Relaxed structures from a DFT study of Cu at the Σ5 (001) twist grain boundary in fcc Ir

They can include metastable forms and reference structures, such as a clean host or a free molecule. Learned potentials proposed many of the starting structures, and made any amorphous part.

A periodic cell (CuIr139), relaxed in r2SCAN with the first 20 atoms held:
140
Lattice="6.0794 6.0794 0 -6.0794 6.0794 0 -1.2228 -2.4329 27.4378" pbc="T T T"
Ir -0.001 0.001 0.864
Ir -0.001 6.08 0.864
Ir -1.23 2.445 1.172
Ir 1.23 3.635 1.172
Ir -2.444 4.85 1.172
Ir 3.635 4.849 1.172
Ir -3.634 7.31 1.171
Ir 2.445 7.31 1.171
Ir -1.23 8.524 1.172
Ir 1.23 9.714 1.172
Ir -1.815 -0.624 26.271
Ir -0.621 1.839 26.271
Ir -3.026 3.052 26.274
Ir 3.053 3.052 26.274
Ir -5.492 4.243 26.271
Ir 0.587 4.243 26.271
Ir -1.815 5.455 26.271
Ir -0.621 7.919 26.271
Ir -4.259 6.686 26.572
Ir 1.82 6.686 26.572
Ir 0.606 1.812 3.004
Ir -3.039 3.04 3.044
Ir 3.04 3.04 3.041
Ir -0.604 4.267 3.004
Ir -4.266 5.473 3.004
Ir 1.814 5.474 3.005
Ir -1.812 6.685 3.005
Ir 4.268 6.686 3.003
Ir 0.606 7.891 3.003
Ir -0.604 10.347 3.004
Ir 0.001 0 4.941
Ir -1.207 2.427 4.949
Ir 1.206 3.643 4.944
Ir -2.426 4.872 4.948
Ir 3.644 4.875 4.944
Ir 0.001 6.08 4.941
Ir -3.641 7.284 4.944
Ir 2.428 7.288 4.949
Ir -1.204 8.517 4.944
Ir 1.208 9.733 4.949
Ir 0.627 1.821 6.867
Ir -3.038 3.04 6.865
Ir 3.041 3.04 6.883
Ir -0.617 4.258 6.869
Ir -4.257 5.462 6.869
Ir 1.822 5.455 6.868
Ir -1.819 6.704 6.867
Ir 4.259 6.697 6.868
Ir 0.62 7.902 6.868
Ir -0.624 10.338 6.868
Ir 0.002 0 8.789
Ir -1.202 2.426 8.786
Ir 1.203 3.644 8.792
Ir -2.426 4.875 8.786
Ir 3.645 4.878 8.792
Ir 0.002 6.08 8.789
Ir -3.642 7.281 8.791
Ir 2.429 7.284 8.786
Ir -1.2 8.514 8.793
Ir 1.206 9.732 8.785
Cu 3.041 3.039 10.597
Ir -1.823 0.596 10.728
Ir 0.597 1.808 10.726
Ir -3.037 3.039 10.679
Ir -0.593 4.256 10.729
Ir -4.254 5.483 10.728
Ir 1.809 5.484 10.725
Ir -1.805 6.676 10.726
Ir 0.598 7.904 10.729
Ir -0.593 10.353 10.726
Ir 1.281 3.632 12.529
Ir 3.632 4.798 12.527
Ir -3.626 7.36 12.529
Ir -1.275 8.528 12.53
Ir -1.231 2.44 12.557
Ir -4.841 3.641 12.557
Ir -2.44 4.843 12.558
Ir 2.446 7.315 12.559
Ir 0.004 -0.001 12.836
Ir 0.005 6.077 12.838
Ir -3.045 3.04 14.599
Ir 3.034 3.04 14.577
Ir -0.607 1.807 14.889
Ir -5.487 4.271 14.887
Ir 0.584 4.27 14.861
Ir -1.81 5.482 14.885
Ir 4.265 5.493 14.856
Ir -4.277 6.668 14.854
Ir 1.799 6.678 14.883
Ir -0.597 7.887 14.863
Ir -0.004 0.002 16.744
Ir -2.44 1.221 16.715
Ir 1.227 2.428 16.705
Ir -1.229 3.646 16.71
Ir -3.654 4.857 16.715
Ir 2.424 4.852 16.709
Ir -0.004 6.081 16.745
Ir -2.437 7.305 16.709
Ir 1.221 8.511 16.713
Ir -1.235 9.729 16.703
Ir -1.841 -0.606 18.647
Ir -0.61 1.831 18.649
Ir -3.046 3.039 18.645
Ir 3.034 3.039 18.641
Ir -5.479 4.246 18.65
Ir 0.603 4.243 18.647
Ir -1.839 5.475 18.65
Ir -0.612 7.914 18.647
Ir -4.249 6.685 18.654
Ir 1.828 6.684 18.657
Ir -0.003 -0.008 20.581
Ir -2.43 1.225 20.573
Ir -4.875 2.422 20.573
Ir 1.205 2.422 20.575
Ir -1.222 3.655 20.566
Ir -3.653 4.864 20.573
Ir 2.428 4.863 20.574
Ir -0.004 6.072 20.58
Ir -2.431 7.305 20.574
Ir -1.222 9.734 20.567
Ir -1.826 -0.598 22.498
Ir -0.615 1.814 22.498
Ir -3.055 3.042 22.492
Ir 3.025 3.043 22.493
Ir -5.464 4.251 22.498
Ir 0.615 4.252 22.498
Ir -1.826 5.481 22.498
Ir -4.259 6.688 22.504
Ir 1.82 6.688 22.502
Ir -0.615 7.893 22.499
Ir 0.007 0.001 24.443
Ir -2.449 1.215 24.44
Ir -4.865 2.423 24.438
Ir 1.214 2.423 24.438
Ir -1.221 3.646 24.397
Ir -3.651 4.872 24.436
Ir 2.428 4.873 24.436
Ir 0.007 6.08 24.443
Ir -2.449 7.294 24.44
Ir -1.221 9.725 24.397

A periodic cell (CuIr139), relaxed in r2SCAN with the first 20 atoms held:
140
Lattice="6.0794 6.0794 0 -6.0794 6.0794 0 -1.2228 -2.4329 27.4378" pbc="T T T"
Ir -0.001 0.001 0.864
Ir -0.001 6.08 0.864
Ir -1.23 2.445 1.172
Ir 1.23 3.635 1.172
Ir -2.444 4.85 1.172
Ir 3.635 4.849 1.172
Ir -3.634 7.31 1.171
Ir 2.445 7.31 1.171
Ir -1.23 8.524 1.172
Ir 1.23 9.714 1.172
Ir -1.815 -0.624 26.271
Ir -0.621 1.839 26.271
Ir -3.026 3.052 26.274
Ir 3.053 3.052 26.274
Ir -5.492 4.243 26.271
Ir 0.587 4.243 26.271
Ir -1.815 5.455 26.271
Ir -0.621 7.919 26.271
Ir -4.259 6.686 26.572
Ir 1.82 6.686 26.572
Ir 0.606 1.812 3.003
Ir -3.039 3.04 3.043
Ir 3.04 3.04 3.042
Ir -0.605 4.268 3.005
Ir -4.266 5.474 3.004
Ir 1.813 5.473 3.005
Ir -1.811 6.686 3.005
Ir 4.269 6.686 3.004
Ir 0.606 7.89 3.004
Ir -0.604 10.347 3.004
Ir 0.001 0 4.945
Ir -1.204 2.434 4.944
Ir 1.205 3.646 4.945
Ir -2.433 4.875 4.944
Ir 3.647 4.875 4.944
Ir 0.001 6.08 4.946
Ir -3.644 7.285 4.944
Ir 2.436 7.284 4.945
Ir -1.203 8.514 4.945
Ir 1.206 9.725 4.944
Ir 0.624 1.82 6.867
Ir -3.038 3.039 6.869
Ir 3.041 3.04 6.869
Ir -0.623 4.258 6.869
Ir -4.258 5.457 6.868
Ir 1.822 5.457 6.869
Ir -1.82 6.702 6.868
Ir 4.26 6.702 6.867
Ir 0.625 7.901 6.869
Ir -0.621 10.338 6.868
Ir 0.001 0 8.793
Ir -1.202 2.432 8.794
Ir 1.207 3.644 8.791
Ir -2.434 4.873 8.792
Ir 3.648 4.875 8.794
Ir 0.001 6.079 8.789
Ir -3.646 7.282 8.794
Ir 2.436 7.285 8.792
Ir -1.204 8.513 8.792
Ir 1.205 9.725 8.794
Ir -1.808 0.608 10.734
Ir 0.609 1.809 10.735
Ir -3.038 3.039 10.699
Ir 3.041 3.038 10.699
Ir -0.604 4.265 10.729
Ir -4.268 5.47 10.734
Ir 1.816 5.473 10.727
Ir -1.814 6.685 10.727
Ir 0.607 7.894 10.729
Ir -0.607 10.35 10.735
Ir -1.227 2.451 12.583
Ir -4.848 3.628 12.583
Ir 1.235 3.639 12.555
Ir -2.441 4.846 12.554
Ir 3.628 4.847 12.58
Ir -3.623 7.31 12.583
Ir 2.446 7.31 12.556
Ir -1.229 8.52 12.554
Ir 0.004 6.078 12.846
Ir 0.003 -0.002 12.865
Ir -3.046 3.04 14.605
Ir 3.033 3.04 14.607
Ir -0.6 1.76 14.916
Ir -5.493 4.321 14.913
Ir 0.593 4.274 14.884
Ir -1.809 5.48 14.882
Ir 4.314 5.488 14.91
Ir -4.327 6.673 14.911
Ir 1.796 6.681 14.881
Ir -0.609 7.884 14.886
Ir -2.449 1.228 16.717
Ir 1.228 2.444 16.716
Ir -1.221 3.637 16.71
Ir -3.645 4.85 16.718
Ir 2.436 4.867 16.714
Ir -2.45 7.292 16.713
Ir 1.212 8.522 16.712
Ir -1.237 9.716 16.712
Cu -0.005 0.001 16.846
Ir -0.005 6.081 16.764
Ir -1.842 -0.603 18.648
Ir -0.61 1.838 18.65
Ir -3.047 3.04 18.647
Ir 3.034 3.04 18.646
Ir -5.48 4.243 18.649
Ir 0.607 4.245 18.656
Ir -1.841 5.469 18.657
Ir -4.247 6.685 18.656
Ir 1.83 6.691 18.663
Ir -0.617 7.913 18.655
Ir -0.004 -0.007 20.568
Ir -2.429 1.225 20.575
Ir -4.876 2.426 20.573
Ir 1.205 2.421 20.575
Ir -1.221 3.652 20.565
Ir -3.656 4.864 20.575
Ir 2.432 4.865 20.573
Ir -0.004 6.072 20.584
Ir -2.436 7.305 20.573
Ir -1.223 9.736 20.567
Ir -1.825 -0.596 22.499
Ir -0.613 1.814 22.499
Ir -3.056 3.043 22.497
Ir 3.024 3.043 22.498
Ir -5.467 4.253 22.498
Ir 0.623 4.256 22.494
Ir -1.824 5.474 22.494
Ir -4.259 6.685 22.503
Ir 1.816 6.695 22.499
Ir -0.623 7.891 22.494
Ir 0.008 0.001 24.443
Ir -2.45 1.215 24.439
Ir -4.866 2.424 24.439
Ir 1.214 2.423 24.437
Ir -1.222 3.645 24.397
Ir -3.65 4.873 24.436
Ir 2.429 4.874 24.438
Ir 0.005 6.08 24.441
Ir -2.45 7.294 24.442
Ir -1.221 9.724 24.397

A periodic cell (CuIr139), relaxed in r2SCAN with the first 20 atoms held:
140
Lattice="6.0794 6.0794 0 -6.0794 6.0794 0 -1.2228 -2.4329 27.4378" pbc="T T T"
Ir -0.001 0.001 0.864
Ir -0.001 6.08 0.864
Ir -1.23 2.445 1.172
Ir 1.23 3.635 1.172
Ir -2.444 4.85 1.172
Ir 3.635 4.849 1.172
Ir -3.634 7.31 1.171
Ir 2.445 7.31 1.171
Ir -1.23 8.524 1.172
Ir 1.23 9.714 1.172
Ir -1.815 -0.624 26.271
Ir -0.621 1.839 26.271
Ir -3.026 3.052 26.274
Ir 3.053 3.052 26.274
Ir -5.492 4.243 26.271
Ir 0.587 4.243 26.271
Ir -1.815 5.455 26.271
Ir -0.621 7.919 26.271
Ir -4.259 6.686 26.572
Ir 1.82 6.686 26.572
Ir 0.607 1.812 3.003
Ir -3.039 3.04 3.042
Ir 3.04 3.04 3.043
Ir -0.605 4.269 3.003
Ir -4.266 5.474 3.004
Ir 1.813 5.473 3.005
Ir -1.81 6.686 3.004
Ir 4.269 6.686 3.004
Ir 0.607 7.89 3.003
Ir -0.604 10.348 3.003
Ir 0.001 0 4.945
Ir -1.203 2.435 4.944
Ir 1.205 3.647 4.943
Ir -2.434 4.876 4.943
Ir 3.646 4.876 4.944
Ir 0 6.081 4.945
Ir -3.644 7.285 4.943
Ir 2.436 7.285 4.942
Ir -1.204 8.515 4.944
Ir 1.205 9.725 4.943
Ir 0.624 1.822 6.866
Ir -3.038 3.042 6.867
Ir 3.04 3.041 6.869
Ir -0.621 4.259 6.868
Ir -4.257 5.458 6.867
Ir 1.822 5.459 6.867
Ir -1.821 6.703 6.867
Ir 4.258 6.703 6.866
Ir 0.625 7.902 6.866
Ir -0.622 10.339 6.869
Ir 0.004 0 8.791
Ir -1.204 2.434 8.79
Ir 1.203 3.647 8.792
Ir -2.432 4.876 8.792
Ir 3.646 4.879 8.793
Ir 0.001 6.081 8.788
Ir -3.646 7.283 8.791
Ir 2.436 7.29 8.793
Ir -1.205 8.515 8.789
Ir 1.204 9.725 8.791
Ir -1.806 0.609 10.732
Ir 0.604 1.814 10.73
Ir -3.039 3.042 10.693
Ir 3.038 3.035 10.69
Ir -0.609 4.277 10.741
Ir -4.266 5.474 10.735
Ir 1.814 5.476 10.726
Ir -1.807 6.683 10.736
Ir 0.605 7.894 10.729
Ir -0.607 10.347 10.732
Ir -1.229 2.46 12.566
Ir -4.843 3.629 12.566
Ir 1.233 3.644 12.553
Ir -2.459 4.843 12.573
Ir 3.631 4.845 12.559
Ir -3.627 7.306 12.562
Ir 2.452 7.312 12.555
Ir -1.233 8.513 12.559
Ir -0.003 -0.006 12.843
Ir -0.019 6.068 12.861
Ir -3.031 3.034 14.623
Ir 3.033 3.032 14.605
Ir -0.6 1.808 14.897
Ir -5.483 4.275 14.899
Ir 0.588 4.278 14.888
Cu -1.795 5.514 14.867
Ir 4.27 5.483 14.891
Ir -4.283 6.66 14.874
Ir 1.79 6.67 14.879
Ir -0.594 7.895 14.886
Ir -2.444 1.23 16.715
Ir 1.227 2.424 16.709
Ir -1.234 3.646 16.705
Ir 2.419 4.844 16.714
Ir -3.642 4.856 16.715
Ir -2.433 7.304 16.719
Ir 1.23 8.507 16.707
Ir -1.228 9.722 16.713
Ir -0.004 0.007 16.764
Ir -0.016 6.074 16.757
Ir -3.045 3.039 18.645
Ir 3.031 3.041 18.646
Ir -5.474 4.241 18.646
Ir 0.596 4.242 18.649
Ir -1.84 5.471 18.641
Ir -0.612 7.907 18.648
Ir -1.845 -0.607 18.655
Ir -0.609 1.826 18.657
Ir -4.244 6.681 18.659
Ir 1.825 6.684 18.654
Ir -0.006 0.001 20.575
Ir -2.441 1.22 20.572
Ir -4.876 2.42 20.579
Ir 1.205 2.422 20.581
Ir -1.223 3.652 20.568
Ir -3.652 4.863 20.575
Ir 2.431 4.853 20.57
Ir -0.002 6.068 20.582
Ir -2.429 7.304 20.575
Ir -1.211 9.736 20.563
Ir -1.826 -0.6 22.498
Ir -0.616 1.813 22.501
Ir -3.056 3.041 22.492
Ir 3.025 3.041 22.495
Ir -5.464 4.251 22.499
Ir 0.616 4.25 22.5
Ir -1.825 5.48 22.499
Ir -4.259 6.686 22.504
Ir 1.821 6.686 22.505
Ir -0.614 7.893 22.498
Ir 0.008 0.001 24.442
Ir -2.449 1.213 24.44
Ir -4.864 2.422 24.442
Ir 1.215 2.421 24.442
Ir -1.224 3.644 24.397
Ir -3.652 4.874 24.436
Ir 2.429 4.872 24.437
Ir 0.008 6.078 24.442
Ir -2.446 7.295 24.438
Ir -1.219 9.726 24.397

A periodic cell (CuIr139), relaxed in r2SCAN with the first 20 atoms held:
140
Lattice="6.0794 6.0794 0 -6.0794 6.0794 0 -1.2228 -2.4329 27.4378" pbc="T T T"
Ir -0.001 0.001 0.864
Ir -0.001 6.08 0.864
Ir -1.23 2.445 1.172
Ir 1.23 3.635 1.172
Ir -2.444 4.85 1.172
Ir 3.635 4.849 1.172
Ir -3.634 7.31 1.171
Ir 2.445 7.31 1.171
Ir -1.23 8.524 1.172
Ir 1.23 9.714 1.172
Ir -1.815 -0.624 26.271
Ir -0.621 1.839 26.271
Ir -3.026 3.052 26.274
Ir 3.053 3.052 26.274
Ir -5.492 4.243 26.271
Ir 0.587 4.243 26.271
Ir -1.815 5.455 26.271
Ir -0.621 7.919 26.271
Ir -4.259 6.686 26.572
Ir 1.82 6.686 26.572
Ir 0.607 1.811 3.003
Ir -3.039 3.041 3.042
Ir 3.041 3.04 3.042
Ir -0.604 4.269 3.004
Ir -4.266 5.474 3.005
Ir 1.813 5.473 3.005
Ir -1.81 6.687 3.004
Ir 4.269 6.687 3.004
Ir 0.606 7.89 3.003
Ir -0.605 10.348 3.003
Ir 0.002 0.002 4.945
Ir -1.203 2.436 4.944
Ir 1.206 3.647 4.943
Ir -2.433 4.876 4.942
Ir 3.647 4.877 4.943
Ir 0 6.081 4.945
Ir -3.643 7.286 4.944
Ir 2.436 7.285 4.944
Ir -1.203 8.515 4.945
Ir 1.206 9.726 4.942
Ir 0.625 1.823 6.867
Ir -3.037 3.041 6.867
Ir 3.042 3.043 6.869
Ir -0.621 4.259 6.867
Ir -4.257 5.458 6.866
Ir 1.823 5.459 6.868
Ir -1.819 6.703 6.868
Ir 4.261 6.702 6.867
Ir 0.625 7.904 6.866
Ir -0.62 10.338 6.868
Ir 0.003 0.002 8.789
Ir -1.202 2.434 8.792
Ir 1.205 3.648 8.791
Ir -2.432 4.878 8.791
Ir 3.648 4.879 8.791
Ir 0.001 6.078 8.792
Ir -3.643 7.287 8.79
Ir 2.435 7.286 8.79
Ir -1.199 8.516 8.794
Ir 1.212 9.725 8.793
Ir -1.803 0.612 10.739
Ir 0.605 1.81 10.737
Ir -3.035 3.042 10.692
Ir 3.039 3.045 10.69
Ir -0.604 4.269 10.736
Ir -4.263 5.478 10.728
Ir 1.816 5.478 10.729
Ir -1.812 6.689 10.731
Ir 0.611 7.888 10.734
Ir -0.602 10.35 10.728
Ir -1.233 2.462 12.576
Ir -4.845 3.635 12.552
Ir 1.229 3.634 12.559
Ir -2.452 4.845 12.567
Ir 3.642 4.851 12.553
Ir -3.642 7.319 12.561
Ir 2.464 7.315 12.568
Ir -1.23 8.528 12.559
Ir -0.002 6.086 12.844
Ir -0.005 0.021 12.861
Ir -3.05 3.025 14.622
Ir 3.024 3.039 14.605
Cu -0.576 1.785 14.87
Ir -5.497 4.279 14.883
Ir 0.574 4.273 14.876
Ir -1.807 5.475 14.898
Ir 4.275 5.48 14.887
Ir -4.271 6.664 14.882
Ir 1.801 6.672 14.891
Ir -0.605 7.882 14.895
Ir -2.44 1.223 16.711
Ir 1.224 2.425 16.718
Ir -1.228 3.633 16.71
Ir -3.658 4.847 16.71
Ir 2.417 4.849 16.709
Ir -2.443 7.297 16.718
Ir 1.231 8.514 16.713
Ir -1.243 9.73 16.709
Ir -0.012 0.01 16.757
Ir 0.002 6.079 16.764
Ir -1.844 -0.601 18.648
Ir -0.613 1.831 18.641
Ir -3.045 3.036 18.645
Ir 3.034 3.04 18.646
Ir -5.478 4.247 18.647
Ir -1.843 5.468 18.646
Ir 0.6 4.237 18.651
Ir -4.256 6.685 18.655
Ir 1.824 6.681 18.664
Ir -0.612 7.915 18.656
Ir -0.006 -0.011 20.581
Ir -2.432 1.224 20.575
Ir -4.878 2.432 20.572
Ir 1.205 2.42 20.576
Ir -1.221 3.654 20.567
Ir -3.654 4.863 20.578
Ir 2.427 4.863 20.581
Ir 0.006 6.073 20.576
Ir -2.428 7.292 20.57
Ir -1.232 9.729 20.562
Ir -1.828 -0.599 22.499
Ir -0.616 1.812 22.5
Ir -3.056 3.042 22.492
Ir 3.023 3.042 22.495
Ir -5.465 4.251 22.5
Ir 0.614 4.251 22.499
Ir -1.826 5.481 22.499
Ir -4.259 6.686 22.503
Ir 1.82 6.687 22.506
Ir -0.616 7.893 22.498
Ir 0.005 0 24.441
Ir -2.45 1.217 24.44
Ir -4.866 2.422 24.438
Ir 1.214 2.421 24.437
Ir -1.22 3.646 24.397
Ir -3.652 4.873 24.442
Ir 2.428 4.872 24.441
Ir 0.007 6.081 24.442
Ir -2.449 7.294 24.44
Ir -1.222 9.724 24.397

A periodic cell (CuIr139), relaxed in r2SCAN with the first 20 atoms held:
140
Lattice="6.0794 6.0794 0 -6.0794 6.0794 0 -1.2228 -2.4329 27.4378" pbc="T T T"
Ir -0.001 0.001 0.864
Ir -0.001 6.08 0.864
Ir -1.23 2.445 1.172
Ir 1.23 3.635 1.172
Ir -2.444 4.85 1.172
Ir 3.635 4.849 1.172
Ir -3.634 7.31 1.171
Ir 2.445 7.31 1.171
Ir -1.23 8.524 1.172
Ir 1.23 9.714 1.172
Ir -1.815 -0.624 26.271
Ir -0.621 1.839 26.271
Ir -3.026 3.052 26.274
Ir 3.053 3.052 26.274
Ir -5.492 4.243 26.271
Ir 0.587 4.243 26.271
Ir -1.815 5.455 26.271
Ir -0.621 7.919 26.271
Ir -4.259 6.686 26.572
Ir 1.82 6.686 26.572
Ir 0.605 1.811 3.003
Ir -3.039 3.04 3.043
Ir 3.039 3.038 3.043
Ir -0.605 4.267 3.005
Ir -4.267 5.473 3
Ir 1.811 5.473 2.999
Ir -1.809 6.686 3.005
Ir 4.267 6.687 3.005
Ir 0.607 7.893 3.004
Ir -0.607 10.348 3.005
Ir 0 -0.001 4.943
Ir -1.205 2.433 4.945
Ir 1.205 3.644 4.943
Ir -2.434 4.875 4.941
Ir 3.644 4.876 4.944
Ir 0.001 6.079 4.946
Ir -3.645 7.283 4.943
Ir 2.435 7.285 4.944
Ir -1.205 8.514 4.943
Ir 1.204 9.725 4.944
Ir 0.619 1.812 6.872
Ir 3.039 3.037 6.867
Ir -3.037 3.05 6.874
Ir -0.612 4.254 6.871
Ir -4.257 5.457 6.862
Ir 1.822 5.456 6.863
Ir -1.819 6.7 6.866
Ir 4.248 6.704 6.87
Ir 0.624 7.901 6.867
Ir -0.624 10.338 6.867
Ir 0.002 0.001 8.789
Ir -1.2 2.432 8.785
Ir 1.21 3.646 8.794
Ir -2.435 4.869 8.783
Ir 3.647 4.87 8.793
Ir -0.001 6.081 8.79
Ir -3.64 7.281 8.793
Ir 2.43 7.281 8.796
Ir -1.204 8.511 8.8
Ir 1.198 9.724 8.79
Ir -1.816 0.603 10.725
Ir 0.612 1.802 10.729
Ir -3.038 3.046 10.679
Ir 3.052 3.033 10.685
Ir -0.6 4.275 10.728
Ir -4.272 5.466 10.732
Ir 1.807 5.47 10.733
Ir -1.811 6.685 10.732
Ir 0.595 7.895 10.729
Ir -0.61 10.348 10.725
Ir -1.231 2.444 12.548
Ir -2.447 4.849 12.546
Ir 2.442 7.317 12.543
Ir -4.841 3.621 12.565
Ir 1.244 3.63 12.557
Ir 3.624 4.855 12.557
Ir -3.633 7.32 12.552
Cu -1.248 8.552 12.573
Ir 0.004 -0.01 12.839
Ir -0.011 6.074 12.821
Ir -3.037 3.036 14.601
Ir 3.057 3.03 14.583
Ir -0.6 1.805 14.885
Ir -5.492 4.266 14.882
Ir 0.588 4.272 14.888
Ir -1.81 5.499 14.873
Ir 4.275 5.474 14.879
Ir -4.276 6.682 14.883
Ir 1.799 6.668 14.871
Ir -0.586 7.883 14.868
Ir -2.436 1.222 16.712
Ir 1.225 2.434 16.713
Ir -1.236 3.65 16.704
Ir -3.65 4.857 16.713
Ir 2.429 4.858 16.714
Ir -2.434 7.311 16.703
Ir 1.223 8.511 16.705
Ir -1.235 9.724 16.701
Ir 0.001 -0.002 16.753
Ir -0.002 6.083 16.75
Ir -0.609 1.837 18.647
Ir -3.048 3.039 18.642
Ir 3.035 3.041 18.645
Ir 0.601 4.25 18.648
Ir -0.611 7.913 18.649
Ir -1.838 -0.603 18.652
Ir -5.476 4.244 18.65
Ir -1.839 5.475 18.652
Ir -4.247 6.686 18.656
Ir 1.831 6.685 18.657
Ir -0.001 -0.006 20.581
Ir -2.429 1.226 20.573
Ir -4.874 2.423 20.575
Ir 1.205 2.424 20.574
Ir -1.22 3.656 20.568
Ir -3.651 4.864 20.575
Ir 2.428 4.864 20.576
Ir -0.003 6.074 20.583
Ir -2.43 7.305 20.574
Ir -1.22 9.735 20.567
Ir -1.825 -0.597 22.498
Ir -0.614 1.815 22.499
Ir -3.054 3.043 22.493
Ir 3.026 3.044 22.493
Ir -5.464 4.253 22.499
Ir 0.615 4.253 22.5
Ir -1.826 5.482 22.499
Ir -4.258 6.689 22.505
Ir 1.821 6.688 22.505
Ir -0.614 7.894 22.5
Ir 0.007 0.002 24.442
Ir -2.449 1.216 24.44
Ir -4.865 2.424 24.438
Ir 1.214 2.423 24.438
Ir -1.221 3.646 24.397
Ir -3.651 4.874 24.437
Ir 2.428 4.873 24.437
Ir 0.007 6.081 24.443
Ir -2.449 7.296 24.44
Ir -1.221 9.725 24.397

A periodic cell (CuIr139), relaxed in r2SCAN with the first 20 atoms held:
140
Lattice="6.0794 6.0794 0 -6.0794 6.0794 0 -1.2228 -2.4329 27.4378" pbc="T T T"
Ir -0.001 0.001 0.864
Ir -0.001 6.08 0.864
Ir -1.23 2.445 1.172
Ir 1.23 3.635 1.172
Ir -2.444 4.85 1.172
Ir 3.635 4.849 1.172
Ir -3.634 7.31 1.171
Ir 2.445 7.31 1.171
Ir -1.23 8.524 1.172
Ir 1.23 9.714 1.172
Ir -1.815 -0.624 26.271
Ir -0.621 1.839 26.271
Ir -3.026 3.052 26.274
Ir 3.053 3.052 26.274
Ir -5.492 4.243 26.271
Ir 0.587 4.243 26.271
Ir -1.815 5.455 26.271
Ir -0.621 7.919 26.271
Ir -4.259 6.686 26.572
Ir 1.82 6.686 26.572
Ir 0.606 1.81 3.003
Ir -3.04 3.04 3.043
Ir 3.039 3.041 3.043
Ir -0.605 4.269 3
Ir -4.264 5.473 3.006
Ir 1.813 5.475 3.005
Ir -1.81 6.688 3.005
Ir 4.267 6.687 3.005
Ir 0.607 7.892 3.003
Ir -0.605 10.35 2.998
Ir 0.001 0 4.945
Ir -1.203 2.435 4.942
Ir 1.205 3.647 4.943
Ir -2.434 4.877 4.944
Ir 3.646 4.876 4.942
Ir 0 6.082 4.944
Ir -3.644 7.286 4.943
Ir 2.435 7.285 4.945
Ir -1.203 8.516 4.945
Ir 1.206 9.726 4.944
Ir 0.622 1.822 6.866
Ir -3.028 3.039 6.875
Ir 3.039 3.043 6.867
Ir -0.622 4.26 6.861
Ir -4.256 5.458 6.868
Ir 1.813 5.463 6.872
Ir -1.819 6.705 6.866
Ir 4.255 6.693 6.87
Ir 0.626 7.913 6.871
Ir -0.623 10.339 6.864
Ir 0.004 0.004 8.789
Ir -1.208 2.437 8.784
Ir 1.205 3.642 8.793
Ir -2.433 4.884 8.791
Ir 3.647 4.872 8.795
Ir 0.003 6.079 8.789
Ir -3.646 7.286 8.8
Ir 2.435 7.281 8.786
Ir -1.208 8.512 8.793
Ir 1.203 9.731 8.796
Ir -1.803 0.603 10.728
Ir 0.607 1.814 10.733
Ir -3.031 3.041 10.679
Ir 3.037 3.029 10.687
Ir -0.611 4.275 10.733
Ir -4.262 5.488 10.727
Ir 1.804 5.47 10.728
Ir -1.809 6.693 10.723
Ir 0.605 7.898 10.726
Ir -0.607 10.356 10.734
Ir -1.226 2.45 12.547
Ir -4.839 3.645 12.541
Ir 1.243 3.639 12.552
Ir -2.459 4.846 12.564
Ir 3.629 4.838 12.557
Cu -3.601 7.334 12.574
Ir 2.451 7.316 12.55
Ir -1.217 8.537 12.558
Ir 0 0.013 12.819
Ir -0.003 6.077 12.838
Ir -3.052 3.031 14.6
Ir 3.025 3.019 14.585
Ir -0.591 1.804 14.878
Ir -5.498 4.272 14.875
Ir 0.595 4.268 14.887
Ir -1.818 5.486 14.88
Ir 4.267 5.487 14.886
Ir -4.283 6.657 14.86
Ir 1.796 6.671 14.878
Ir -0.617 7.879 14.884
Ir -0.002 -0.001 16.75
Ir -2.437 1.228 16.709
Ir 1.231 2.425 16.699
Ir -1.231 3.642 16.707
Ir -3.655 4.854 16.707
Ir 2.427 4.853 16.715
Ir -2.444 7.305 16.706
Ir 1.221 8.507 16.709
Ir -1.231 9.723 16.707
Ir -0.009 6.075 16.753
Ir -1.836 -0.605 18.647
Ir -3.048 3.04 18.643
Ir 3.034 3.038 18.645
Ir -5.479 4.242 18.649
Ir 0.602 4.241 18.649
Ir -0.611 1.831 18.651
Ir -1.842 5.471 18.65
Ir -4.25 6.683 18.656
Ir 1.832 6.681 18.654
Ir -0.61 7.91 18.651
Ir -0.002 -0.009 20.582
Ir -2.43 1.222 20.575
Ir -4.874 2.421 20.574
Ir 1.205 2.422 20.575
Ir -1.222 3.653 20.567
Ir -3.653 4.862 20.575
Ir 2.428 4.862 20.574
Ir -0.003 6.069 20.581
Ir -2.431 7.302 20.574
Ir -1.222 9.733 20.568
Ir -1.826 -0.599 22.5
Ir -0.615 1.814 22.499
Ir -3.056 3.041 22.492
Ir 3.025 3.042 22.493
Ir -5.465 4.251 22.5
Ir 0.615 4.251 22.5
Ir -1.826 5.481 22.499
Ir -4.259 6.687 22.504
Ir 1.821 6.687 22.503
Ir -0.615 7.892 22.499
Ir 0.008 0.001 24.442
Ir -2.449 1.215 24.441
Ir -4.865 2.422 24.437
Ir 1.215 2.422 24.438
Ir -1.221 3.645 24.398
Ir -3.651 4.872 24.437
Ir 2.428 4.872 24.437
Ir 0.008 6.08 24.443
Ir -2.449 7.294 24.44
Ir -1.222 9.725 24.398
